Relaxed crystal structures

Dy5Pb3N (P63/mcm), relaxed in r2SCAN+rVV10:
{"group": "P6_3/mcm", "cell": {"a": 8.906, "c": 6.464}, "sites": [["Dy", "4d", "1/3", "2/3", 0], ["Dy", "6g", 0.213, 0, 0.25], ["Pb", "6g", 0.5984, 0, 0.25], ["N", "2b", 0, 0, 0]]}

PbNdO (P4/nmm), relaxed in r2SCAN+rVV10:
{"group": "P4/nmm", "origin": 2, "cell": {"a": 4.098, "c": 8.117}, "sites": [["Pb", "2c", 0.25, 0.25, 0.4166], ["Nd", "2c", 0.25, 0.25, 0.8607], ["O", "2a", 0.75, 0.25, 0]]}

RbPb2F5 (Immm), relaxed in r2SCAN+rVV10:
{"group": "Immm", "cell": {"a": 3.657, "b": 6.292, "c": 12.687}, "sites": [["Rb", "2a", 0, 0, 0], ["Pb", "4j", 0.5, 0, 0.32], ["F", "2d", 0.5, 0, 0.5], ["F", "8l", 0, 0.2601, 0.3529]]}

RbPb2F5 (I4/mcm), relaxed in r2SCAN+rVV10:
{"group": "I4/mcm", "cell": {"a": 7.026, "c": 11.873}, "sites": [["Rb", "4a", 0, 0, 0.25], ["Pb", "8h", 0.1644, 0.6644, 0], ["F", "4c", 0, 0, 0], ["F", "16l", 0.1606, 0.6606, 0.3742]]}

PbSc3N2 (P63/mmc), relaxed in r2SCAN+rVV10:
{"group": "P6_3/mmc", "cell": {"a": 3.274, "c": 19.656}, "sites": [["Pb", "2b", 0, 0, 0.25], ["Sc", "2a", 0, 0, 0], ["Sc", "4f", "1/3", "2/3", 0.1236], ["N", "4f", "1/3", "2/3", 0.5678]]}

PbSc3N2 (P63/mmc), relaxed in PBEsol:
{"group": "P6_3/mmc", "cell": {"a": 3.253, "c": 19.645}, "sites": [["Pb", "2b", 0, 0, 0.25], ["Sc", "2a", 0, 0, 0], ["Sc", "4f", "1/3", "2/3", 0.1229], ["N", "4f", "1/3", "2/3", 0.5676]]}

ErPbH (P-6m2), relaxed in r2SCAN+rVV10:
{"group": "P-6m2", "cell": {"a": 3.614, "c": 5.077}, "sites": [["Er", "1a", 0, 0, 0], ["Pb", "1d", "1/3", "2/3", 0.5], ["H", "1e", "2/3", "1/3", 0]]}

ErPbH (P4/nmm), relaxed in r2SCAN+rVV10:
{"group": "P4/nmm", "origin": 2, "cell": {"a": 4.167, "c": 6.466}, "sites": [["Pb", "2c", 0.25, 0.25, 0.3863], ["Er", "2c", 0.25, 0.25, 0.876], ["H", "2a", 0.75, 0.25, 0]]}

CsNaPbO3 (C2/c), relaxed in r2SCAN+rVV10:
{"group": "C2/c", "cell": {"a": 6.148, "b": 11.701, "c": 6.018, "beta": 95.31}, "sites": [["Cs", "4e", 0, 0.2355, 0.25], ["Na", "4e", 0, 0.9269, 0.25], ["Pb", "4e", 0, 0.5597, 0.25], ["O", "4e", 0, 0.7331, 0.25], ["O", "8f", 0.2301, 0.4829, 0.4972]]}
